Relaxed structures from a DFT study of OH adsorbed on bare CoSi2(111), ending in a Si-Co-Si trilayer

They can include metastable forms and reference structures, such as a clean host or a free molecule. Learned potentials proposed many of the starting structures, and made any amorphous part.

A slab (Co27HOSi54), relaxed in r2SCAN+rVV10 with the first 27 atoms held:
83
Lattice="11.2586 0 0 -5.6293 9.7502 0 0 0 25" pbc="T T F"
Si 0 0 5
Si 3.753 0 5
Si 7.506 0 5
Si -1.876 3.25 5
Si 1.876 3.25 5
Si 5.629 3.25 5
Si -3.753 6.5 5
Si 0 6.5 5
Si 3.753 6.5 5
Co 0 2.167 5.766
Co 3.753 2.167 5.766
Co 7.506 2.167 5.766
Co -1.876 5.417 5.766
Co 1.876 5.417 5.766
Co 5.629 5.417 5.766
Co -3.753 8.667 5.766
Co 0 8.667 5.766
Co 3.753 8.667 5.766
Si 1.876 1.083 6.532
Si 5.629 1.083 6.532
Si 9.382 1.083 6.532
Si 0 4.333 6.532
Si 3.753 4.333 6.532
Si 7.506 4.333 6.532
Si -1.876 7.583 6.532
Si 1.876 7.583 6.532
Si 5.629 7.583 6.532
Si 0.002 2.189 8.041
Si 3.748 2.176 8.041
Si 7.519 2.175 8.04
Si -1.871 5.41 8.034
Si 1.878 5.411 8.032
Si 5.633 5.413 8.035
Si -3.746 8.648 8.047
Si 0.006 8.654 8.044
Si 3.751 8.65 8.044
Co 1.87 1.082 8.827
Co 5.634 1.082 8.83
Co 9.395 1.084 8.828
Co 3.754 4.339 8.843
Co 7.512 4.337 8.84
Co 0.004 4.353 8.859
Co -1.855 7.562 8.871
Co 1.866 7.563 8.866
Co 5.631 7.57 8.851
Si -1.87 3.254 9.631
Si 1.878 3.253 9.628
Si 5.633 3.264 9.617
Si -3.75 6.494 9.648
Si -1.876 9.748 9.567
Si 1.884 9.748 9.578
Si 5.631 9.743 9.626
Si 0.006 6.487 9.712
Si 3.757 6.497 9.655
Si 1.875 1.078 11.117
Si 5.639 1.145 11.113
Si 9.399 1.081 11.118
Si 3.762 4.33 11.133
Si 7.511 4.328 11.129
Si 1.874 7.573 11.147
Si 5.632 7.567 11.145
Si 0.008 4.349 11.156
Si -1.853 7.566 11.163
Co 3.77 0 11.844
Co 7.501 0.004 11.859
Co -1.861 3.234 11.925
Co 1.873 3.227 11.92
Co 5.636 3.27 11.919
Co -5.624 9.748 11.922
Co -3.739 6.504 11.952
Co 3.743 6.508 11.966
Co 0.01 6.463 12.093
Si -3.753 8.684 12.548
Si 0.005 8.778 12.534
Si 0.002 2.143 12.59
Si 3.759 2.165 12.558
Si 7.51 2.167 12.567
Si -1.94 5.348 12.589
Si 1.945 5.338 12.59
Si 5.63 5.425 12.616
Si 3.759 8.691 12.559
O -0.017 7.678 13.838
H 0.822 7.596 14.312

A slab (Co27HOSi54), relaxed in r2SCAN+rVV10 with the first 27 atoms held:
83
Lattice="11.2586 0 0 -5.6293 9.7502 0 0 0 25" pbc="T T F"
Si 0 0 5
Si 3.753 0 5
Si 7.506 0 5
Si -1.876 3.25 5
Si 1.876 3.25 5
Si 5.629 3.25 5
Si -3.753 6.5 5
Si 0 6.5 5
Si 3.753 6.5 5
Co 0 2.167 5.766
Co 3.753 2.167 5.766
Co 7.506 2.167 5.766
Co -1.876 5.417 5.766
Co 1.876 5.417 5.766
Co 5.629 5.417 5.766
Co -3.753 8.667 5.766
Co 0 8.667 5.766
Co 3.753 8.667 5.766
Si 1.876 1.083 6.532
Si 5.629 1.083 6.532
Si 9.382 1.083 6.532
Si 0 4.333 6.532
Si 3.753 4.333 6.532
Si 7.506 4.333 6.532
Si -1.876 7.583 6.532
Si 1.876 7.583 6.532
Si 5.629 7.583 6.532
Si 0.003 2.161 8.031
Si 3.749 2.175 8.041
Si 7.519 2.175 8.041
Si -1.88 5.399 8.043
Si 1.888 5.4 8.043
Si 5.634 5.414 8.037
Si -3.764 8.668 8.042
Si 0.005 8.667 8.046
Si 3.772 8.669 8.043
Co 1.87 1.088 8.836
Co 9.397 1.087 8.838
Co 0.005 4.314 8.831
Co -1.882 7.578 8.849
Co 5.634 1.091 8.852
Co 3.764 4.331 8.852
Co 7.506 4.33 8.853
Co 1.891 7.577 8.85
Co 5.634 7.577 8.851
Si 3.749 0.003 9.546
Si 0.004 6.487 9.53
Si 7.518 0.003 9.552
Si -1.874 3.249 9.635
Si 1.886 3.25 9.633
Si 3.769 6.491 9.644
Si 7.501 6.491 9.644
Si -5.624 9.743 9.632
Si 5.635 3.256 9.652
Si 1.858 1.096 11.122
Si 9.423 1.096 11.123
Si 0.011 4.294 11.117
Si 3.768 4.329 11.143
Si 7.513 4.328 11.142
Si 5.64 7.574 11.142
Si 5.643 1.087 11.165
Si -1.88 7.573 11.166
Si 1.905 7.575 11.167
Co 3.743 0.009 11.804
Co 7.537 0.01 11.812
Co 0.01 6.474 11.784
Co 0.01 0.003 11.934
Co -1.86 3.245 11.939
Co 1.879 3.244 11.935
Co 5.64 3.246 11.963
Co -3.746 6.492 11.951
Co 3.767 6.492 11.951
Si 3.745 2.168 12.543
Si -1.857 5.41 12.541
Si 1.873 5.41 12.539
Si 0.012 8.64 12.545
Si -3.753 8.67 12.543
Si 3.767 8.67 12.549
Si 0.008 2.165 12.61
Si 7.529 2.166 12.551
Si 5.637 5.415 12.609
O -0.008 8.623 14.196
H 0.074 9.478 14.631

A slab (Co27HOSi54), relaxed in rev-vdW-DF2 with the first 27 atoms held:
83
Lattice="11.3464 0 0 -5.6732 9.8263 0 0 0 25.195" pbc="T T F"
Si 0 0 5.039
Si 3.782 0 5.039
Si 7.564 0 5.039
Si -1.891 3.275 5.039
Si 1.891 3.275 5.039
Si 5.673 3.275 5.039
Si -3.782 6.551 5.039
Si 0 6.551 5.039
Si 3.782 6.551 5.039
Co 0 2.184 5.811
Co 3.782 2.184 5.811
Co 7.565 2.184 5.811
Co -1.891 5.459 5.811
Co 1.891 5.459 5.811
Co 5.673 5.459 5.811
Co -3.782 8.735 5.811
Co 0 8.735 5.811
Co 3.782 8.735 5.811
Si 1.891 1.091 6.583
Si 5.673 1.091 6.583
Si 9.455 1.091 6.583
Si 0 4.367 6.583
Si 3.782 4.367 6.583
Si 7.564 4.367 6.583
Si -1.891 7.642 6.583
Si 1.891 7.642 6.583
Si 5.673 7.642 6.583
Si 0.002 2.205 8.101
Si 3.774 2.193 8.103
Si 7.579 2.192 8.101
Si -1.885 5.453 8.096
Si 1.891 5.454 8.094
Si 5.676 5.455 8.097
Si -3.775 8.716 8.11
Si 0.004 8.725 8.108
Si 3.78 8.719 8.107
Co 1.882 1.089 8.898
Co 5.677 1.094 8.898
Co 9.47 1.091 8.9
Co 0.004 4.387 8.934
Co 3.782 4.374 8.915
Co 7.572 4.371 8.912
Co -1.87 7.622 8.943
Co 1.88 7.624 8.938
Co 5.675 7.63 8.924
Si 7.571 -0.001 9.67
Si -1.885 3.276 9.72
Si 1.893 3.275 9.717
Si 5.677 3.291 9.702
Si -3.779 6.545 9.735
Si 3.785 6.548 9.742
Si -1.891 9.825 9.661
Si 5.676 9.819 9.719
Si 0.005 6.538 9.8
Si 1.893 1.08 11.208
Si 9.467 1.084 11.21
Si 5.681 1.159 11.195
Si 0.007 4.377 11.25
Si 3.789 4.362 11.225
Si 7.569 4.361 11.221
Si 1.882 7.63 11.243
Si 5.675 7.626 11.239
Si -1.865 7.624 11.257
Co 7.553 0.001 11.969
Co 1.888 3.245 12.025
Co -1.878 3.253 12.031
Co 5.678 3.299 12.023
Co -5.668 9.822 12.033
Co -1.871 9.823 11.956
Co -3.768 6.555 12.055
Co 3.77 6.559 12.068
Co 0.008 6.504 12.188
Si 0.001 2.158 12.727
Si 3.791 2.177 12.697
Si 7.562 2.18 12.704
Si -1.958 5.385 12.722
Si 1.96 5.374 12.721
Si 5.673 5.469 12.749
Si -3.781 8.752 12.691
Si 3.785 8.759 12.697
Si 0.003 8.856 12.678
O -0.027 7.715 13.972
H 0.822 7.625 14.45

A slab (Co27HOSi54), relaxed in vdW-DF2 with the first 27 atoms held:
83
Lattice="11.6053 0 0 -5.8027 10.0505 0 0 0 25.77" pbc="T T F"
Si 0 0 5.154
Si 3.869 0 5.154
Si 7.737 0 5.154
Si -1.934 3.35 5.154
Si 1.934 3.35 5.154
Si 5.802 3.35 5.154
Si -3.869 6.7 5.154
Si 0 6.7 5.154
Si 3.869 6.7 5.154
Co 0 2.234 5.944
Co 3.869 2.234 5.944
Co 7.737 2.234 5.944
Co -1.934 5.584 5.944
Co 1.934 5.584 5.944
Co 5.802 5.584 5.944
Co -3.869 8.934 5.944
Co 0 8.934 5.944
Co 3.869 8.934 5.944
Si 1.934 1.116 6.733
Si 5.802 1.116 6.733
Si 9.671 1.116 6.733
Si 0 4.466 6.733
Si 3.869 4.466 6.733
Si 7.737 4.466 6.733
Si -1.934 7.817 6.733
Si 1.934 7.817 6.733
Si 5.802 7.817 6.733
Si 3.858 2.241 8.283
Si 7.758 2.241 8.281
Si 0.003 2.25 8.278
Si -1.925 5.575 8.274
Si 1.933 5.577 8.273
Si 5.808 5.579 8.277
Si -3.86 8.915 8.289
Si 0.005 8.93 8.289
Si 3.866 8.918 8.286
Co 1.924 1.111 9.106
Co 5.809 1.124 9.104
Co 9.689 1.112 9.109
Co 0.005 4.479 9.139
Co 3.867 4.474 9.124
Co 7.748 4.471 9.121
Co -1.913 7.796 9.15
Co 1.923 7.799 9.146
Co 5.805 7.805 9.134
Si 7.744 -0.001 9.909
Si 5.808 3.371 9.935
Si -1.932 10.049 9.892
Si -1.928 3.346 9.96
Si 1.938 3.346 9.955
Si -3.865 6.696 9.976
Si 0.005 6.683 10.03
Si 3.871 6.699 9.982
Si -5.799 10.044 9.968
Si 1.943 1.098 11.477
Si 9.681 1.102 11.48
Si 5.815 1.207 11.457
Si 0.011 4.464 11.508
Si 3.871 4.467 11.496
Si 7.752 4.464 11.49
Si -1.898 7.794 11.525
Si 1.918 7.802 11.511
Si 5.808 7.8 11.508
Co -1.899 10.042 12.235
Co -1.918 3.322 12.319
Co 1.935 3.315 12.31
Co 5.811 3.391 12.3
Co -3.849 6.71 12.343
Co -5.794 10.045 12.329
Co 1.915 10.048 12.257
Co 0.007 6.624 12.433
Co 3.856 6.715 12.351
Si 3.885 2.224 13.014
Si 7.728 2.227 13.024
Si -2.012 5.501 13.049
Si 2.012 5.493 13.045
Si -3.864 8.957 13.016
Si 3.872 8.964 13.022
Si 0.005 9.067 13.008
Si 0.003 2.204 13.053
Si 5.801 5.606 13.07
O -0.059 7.961 14.337
H 0.763 7.862 14.851

A slab (Co27HOSi54), relaxed in RPBE with the first 27 atoms held:
83
Lattice="11.4353 0 0 -5.7177 9.9033 0 0 0 25.3925" pbc="T T F"
Si 0 0 5.079
Si 3.812 0 5.079
Si 7.624 0 5.079
Si -1.905 3.301 5.079
Si 1.905 3.301 5.079
Si 5.717 3.301 5.079
Si -3.812 6.602 5.079
Si 0 6.602 5.079
Si 3.812 6.602 5.079
Co 0 2.201 5.856
Co 3.812 2.201 5.856
Co 7.624 2.201 5.856
Co -1.906 5.502 5.856
Co 1.905 5.502 5.856
Co 5.717 5.502 5.856
Co -3.812 8.803 5.856
Co 0 8.803 5.856
Co 3.812 8.803 5.856
Si 1.905 1.1 6.635
Si 5.717 1.1 6.635
Si 9.529 1.1 6.635
Si 0 4.401 6.635
Si 3.812 4.401 6.635
Si 7.624 4.401 6.635
Si -1.906 7.702 6.635
Si 1.905 7.702 6.635
Si 5.717 7.702 6.635
Si 0.002 2.226 8.165
Si 3.805 2.211 8.167
Si 7.638 2.21 8.165
Si -1.902 5.494 8.159
Si 1.908 5.495 8.157
Si 5.721 5.497 8.16
Si -3.806 8.784 8.173
Si 0.005 8.79 8.171
Si 3.81 8.786 8.17
Co 1.897 1.1 8.965
Co 5.722 1.101 8.97
Co 9.545 1.101 8.966
Co 0.004 4.424 9.004
Co 3.813 4.407 8.985
Co 7.63 4.405 8.982
Co -1.886 7.68 9.012
Co 1.896 7.681 9.007
Co 5.72 7.689 8.992
Si -1.907 9.902 9.715
Si 1.915 9.901 9.725
Si -1.899 3.303 9.787
Si 1.909 3.303 9.784
Si 5.722 3.317 9.774
Si 3.817 6.597 9.813
Si 7.625 6.595 9.805
Si 5.721 9.896 9.783
Si 0.006 6.591 9.868
Si 1.904 1.094 11.292
Si 9.547 1.097 11.293
Si 5.728 1.167 11.291
Si 0.008 4.411 11.335
Si 3.82 4.398 11.312
Si 7.628 4.395 11.308
Si -1.882 7.678 11.343
Si 1.901 7.685 11.329
Si 5.72 7.685 11.323
Co 7.618 0.002 12.037
Co -1.887 9.9 12.024
Co -1.891 3.281 12.116
Co 1.903 3.275 12.112
Co 5.723 3.323 12.115
Co -3.798 6.605 12.147
Co -5.711 9.899 12.114
Co 3.802 6.609 12.161
Co 0.009 6.56 12.276
Si -3.81 8.821 12.746
Si 0.006 8.907 12.723
Si 0.002 2.176 12.793
Si 3.818 2.193 12.759
Si 7.626 2.196 12.767
Si -1.965 5.432 12.789
Si 1.969 5.423 12.791
Si 5.718 5.511 12.819
Si 3.817 8.829 12.755
O -0.026 7.886 14.12
H 0.842 7.81 14.558
